Relaxed surfaces of CaMgMnN2 (P3m1)

Miller indices refer to the conventional cell with roughly a = 3.5 Å, c = 6.0 Å. A slab's termination, or an adsorbate's site, needn't be the most stable one. Unless it was free, the lattice is the bulk crystal's, which may come from another functional.

A (0001) slab (8 Ca, 8 Mg, 8 Mn and 16 N atoms), relaxed in r2SCAN with the first 16 atoms held:
40
Lattice="6.0741 0 0 0 6.9613 0 0 0 25.5275" pbc="T T F"
N 4.02 0.008 11.312
N 0.983 1.732 11.312
N 4.02 3.489 11.312
N 0.983 5.213 11.312
Mg 5.036 1.753 11.903
Mg 1.999 3.468 11.903
Mg 5.036 5.233 11.903
Mg 1.999 6.949 11.903
Mn 4.021 0.036 13.625
Mn 0.984 1.705 13.625
Mn 4.021 3.516 13.625
Mn 0.984 5.185 13.625
N 5.023 1.749 14.183
N 1.986 3.472 14.183
N 5.023 5.23 14.183
N 1.986 6.952 14.183
Mn 4.042 0.042 7.47
Mn 1.005 1.698 7.47
Mn 4.042 3.523 7.47
Mn 1.005 5.179 7.47
N 5.042 1.749 8.106
N 2.005 3.472 8.106
N 5.042 5.23 8.106
N 2.005 6.953 8.106
Ca 3.017 1.75 9.694
Ca 6.054 3.471 9.694
Ca 3.017 5.23 9.694
Ca 6.054 6.952 9.694
Ca 2.997 1.749 15.813
Ca 6.034 3.472 15.813
Ca 2.997 5.23 15.813
Ca 6.034 6.953 15.813
N 0.963 1.742 17.416
N 4 3.479 17.416
N 0.963 5.222 17.416
N 4 6.96 17.416
Mg 1.979 0.002 18.024
Mg 5.016 1.738 18.024
Mg 1.979 3.483 18.024
Mg 5.016 5.219 18.024

A (11-20) slab (12 Ca, 12 Mg, 12 Mn and 24 N atoms), relaxed in r2SCAN with the first 20 atoms held:
60
Lattice="6.0741 0 0 0.0406 12.2294 0 0 0 23.7928" pbc="T T F"
Ca 3.038 0.005 11.031
N 5.063 1.629 11.035
Mn 1.024 2.187 10.991
Mg 5.077 3.909 11.039
N 1.023 4.5 11.018
Ca 3.058 6.119 11.031
N 5.084 7.744 11.035
Mn 1.044 8.302 10.991
Mg 5.097 10.024 11.039
N 1.044 10.614 11.018
Ca 0.001 0.005 12.762
N 2.026 1.629 12.758
Mn 4.061 2.187 12.802
Mg 2.04 3.909 12.754
N 4.06 4.5 12.774
Ca 0.021 6.119 12.762
N 2.047 7.744 12.758
Mn 4.082 8.302 12.802
Mg 2.06 10.024 12.754
N 4.081 10.614 12.774
Ca 3.126 0.498 7.231
Ca 3.147 6.613 7.231
Mg 4.844 3.772 7.333
Mg 4.865 9.887 7.333
N 5.123 1.678 7.746
N 0.814 4.016 7.725
N 5.143 7.793 7.746
N 0.834 10.131 7.725
Mn 0.762 2.278 8.013
Mn 0.783 8.393 8.013
Ca 6.006 5.883 9.124
Ca 6.026 11.998 9.124
N 2.051 1.574 9.213
N 2.072 7.689 9.213
Mg 2.117 3.979 9.298
N 4.065 4.477 9.272
Mg 2.138 10.093 9.298
N 4.085 10.591 9.272
Mn 4.104 2.202 9.403
Mn 4.125 8.317 9.403
Mn 1.067 2.202 14.39
Mn 1.088 8.317 14.39
Mg 5.155 3.979 14.495
N 1.028 4.477 14.521
Mg 5.175 10.093 14.495
N 1.048 10.591 14.521
N 5.088 1.574 14.58
N 5.109 7.689 14.58
Ca 2.969 5.883 14.669
Ca 2.989 11.998 14.669
Mn 3.8 2.278 15.779
Mn 3.82 8.393 15.779
N 2.086 1.678 16.047
N 2.106 7.793 16.047
N 3.851 4.016 16.068
N 3.871 10.131 16.068
Mg 1.807 3.772 16.459
Mg 1.828 9.887 16.459
Ca 0.089 0.498 16.562
Ca 0.11 6.613 16.562

A (0001) slab (8 Ca, 8 Mg, 8 Mn and 16 N atoms, net moment 0.6 μB), relaxed in r2SCAN with the first 20 atoms held:
40
Lattice="6.0741 0 0 0 6.9613 0 0 0 27.2494" pbc="T T F"
Mn 4.021 0.036 11.442
Mn 0.984 1.705 11.442
Mn 4.021 3.516 11.442
Mn 0.984 5.185 11.442
N 5.023 1.749 12
N 1.986 3.472 12
N 5.023 5.23 12
N 1.986 6.952 12
Ca 2.997 1.745 13.625
Ca 6.034 3.476 13.625
Ca 2.997 5.225 13.625
Ca 6.034 6.957 13.625
N 3.999 0.008 15.245
N 0.962 1.732 15.245
N 3.999 3.489 15.245
N 0.962 5.213 15.245
Mg 5.016 1.753 15.835
Mg 1.979 3.468 15.835
Mg 5.016 5.233 15.835
Mg 1.979 6.949 15.835
Ca 3.086 1.624 7.826
Ca 0.049 3.597 7.826
N 1.098 1.834 9.103
N 4.135 3.387 9.103
N 3.881 0.125 9.345
N 0.844 5.096 9.345
Mg 4.879 5.341 9.573
Mg 1.842 6.842 9.573
Mg 5.169 1.659 9.71
Mg 2.132 3.562 9.71
Mn 3.822 0.234 17.641
Mn 0.785 4.987 17.641
Mn 1.155 1.856 17.756
Mn 4.192 3.365 17.756
N 5.205 1.654 17.977
N 2.168 3.567 17.977
N 4.861 5.334 18.131
N 1.824 6.848 18.131
Ca 5.968 0.069 19.489
Ca 2.931 5.152 19.489

A (01-11) slab (16 Ca, 16 Mg, 16 Mn and 32 N atoms), relaxed in r2SCAN with the first 40 atoms held:
80
Lattice="6.9613 0 0 0 13.6368 0 0 0 24.8637" pbc="T T F"
Mn 3.445 0.164 10.234
Mn 6.926 0.164 10.234
Mn 1.776 6.983 10.234
Mn 5.257 6.983 10.234
N 0.009 6.039 10.885
N 3.49 6.039 10.885
N 1.731 12.857 10.885
N 5.212 12.857 10.885
Ca 1.736 4.135 11.074
Ca 5.217 4.135 11.074
Ca 0.004 10.953 11.074
Ca 3.485 10.953 11.074
N 3.473 2.239 11.256
N 6.953 2.239 11.256
N 1.748 9.057 11.256
N 5.229 9.057 11.256
Mg 1.728 1.259 11.906
Mg 5.209 1.259 11.906
Mg 0.012 8.078 11.906
Mg 3.493 8.078 11.906
Mn 3.445 5.639 12.957
Mn 6.926 5.639 12.957
Mn 1.776 12.457 12.957
Mn 5.257 12.457 12.957
N 1.731 4.695 13.609
N 5.212 4.695 13.609
N 0.009 11.514 13.609
N 3.49 11.514 13.609
Ca 0.004 2.791 13.798
Ca 3.485 2.791 13.798
Ca 1.736 9.609 13.798
Ca 5.217 9.609 13.798
N 1.748 0.895 13.98
N 5.229 0.895 13.98
N 3.473 7.713 13.98
N 6.953 7.713 13.98
Mg 1.728 6.734 14.63
Mg 5.209 6.734 14.63
Mg 0.012 13.552 14.63
Mg 3.493 13.552 14.63
Mn 1.737 1.576 7.628
Mn 5.218 1.576 7.628
Mn 0.003 8.394 7.628
Mn 3.484 8.394 7.628
N 3.45 0.667 8.186
N 6.931 0.667 8.186
N 1.771 7.485 8.186
N 5.251 7.485 8.186
Ca 0.006 5.393 8.255
Ca 3.487 5.393 8.255
Ca 1.734 12.211 8.255
Ca 5.215 12.211 8.255
N 1.735 3.596 8.59
N 5.215 3.596 8.59
N 0.006 10.414 8.59
N 3.486 10.414 8.59
Mg 3.475 2.645 9.228
Mg 6.955 2.645 9.228
Mg 1.746 9.463 9.228
Mg 5.227 9.463 9.228
Mn 1.76 4.254 15.63
Mn 5.241 4.254 15.63
Mn 3.461 11.072 15.63
Mn 6.942 11.072 15.63
N 0.025 3.346 16.295
N 3.506 3.346 16.295
N 1.715 10.165 16.295
N 5.196 10.165 16.295
Ca 1.757 1.521 16.595
Ca 5.238 1.521 16.595
Ca 3.464 8.34 16.595
Ca 6.944 8.34 16.595
N 1.751 6.329 16.711
N 5.232 6.329 16.711
N 3.47 13.147 16.711
N 6.951 13.147 16.711
Mg 0.014 5.351 17.213
Mg 3.495 5.351 17.213
Mg 1.726 12.17 17.213
Mg 5.207 12.17 17.213

A (01-12) slab (12 Ca, 12 Mg, 12 Mn and 24 N atoms), relaxed in r2SCAN with the first 26 atoms held:
60
Lattice="6.9613 0 0 3.4807 8.6046 0 0 0 27.9695" pbc="T T F"
Mg 3.493 1.343 11.706
Mg 6.974 1.343 11.706
Ca 3.485 4.334 11.826
Ca 6.966 4.334 11.826
Mn 3.445 7.301 11.931
Mn 6.926 7.301 11.931
N 5.212 6.2 12.25
N 8.693 6.2 12.25
N 3.473 0.341 13.557
N 6.953 0.341 13.557
Mg 5.209 7.81 13.864
Mg 8.689 7.81 13.864
Ca 1.736 2.197 13.985
Ca 5.217 2.197 13.985
Mn 5.257 5.165 14.089
Mn 8.737 5.165 14.089
N 3.49 4.063 14.409
N 6.97 4.063 14.409
N 5.229 6.809 15.715
N 8.71 6.809 15.715
Mg 3.493 5.674 16.022
Mg 6.974 5.674 16.022
Ca 3.485 0.06 16.143
Ca 6.966 0.06 16.143
Mn 3.445 3.028 16.247
Mn 6.926 3.028 16.247
Ca 6.953 0.484 7.551
Mn 3.459 2.193 7.633
Mn 6.942 3.37 7.786
N 1.585 2.057 7.998
N 5.369 2.059 8.014
N 6.951 4.628 9.329
N 3.469 4.781 9.525
Mn 1.924 0.802 9.647
Mg 1.848 3.509 9.585
Mg 5.093 3.51 9.581
Ca 8.684 6.392 9.647
Mn 5.147 0.801 9.718
Ca 5.204 6.399 9.657
N 3.513 8.385 9.918
N 6.953 8.326 10.182
N 5.226 2.449 11.404
N 1.756 2.465 11.418
N 1.732 1.957 16.531
N 5.194 1.954 16.526
N 6.952 4.692 17.815
N 3.474 4.696 18.108
Mn 1.746 0.898 18.299
Mn 5.248 0.902 18.296
Mg 1.643 3.575 18.262
Mg 5.295 3.577 18.259
Ca 5.252 6.602 18.328
Ca 8.703 6.604 18.327
N 6.986 8.319 18.572
N 3.499 8.448 18.637
N 1.882 2.251 19.937
N 5.088 2.253 19.936
Mg 3.491 0.978 20.196
Mg 6.968 1.534 20.192
Ca 3.48 3.808 20.443
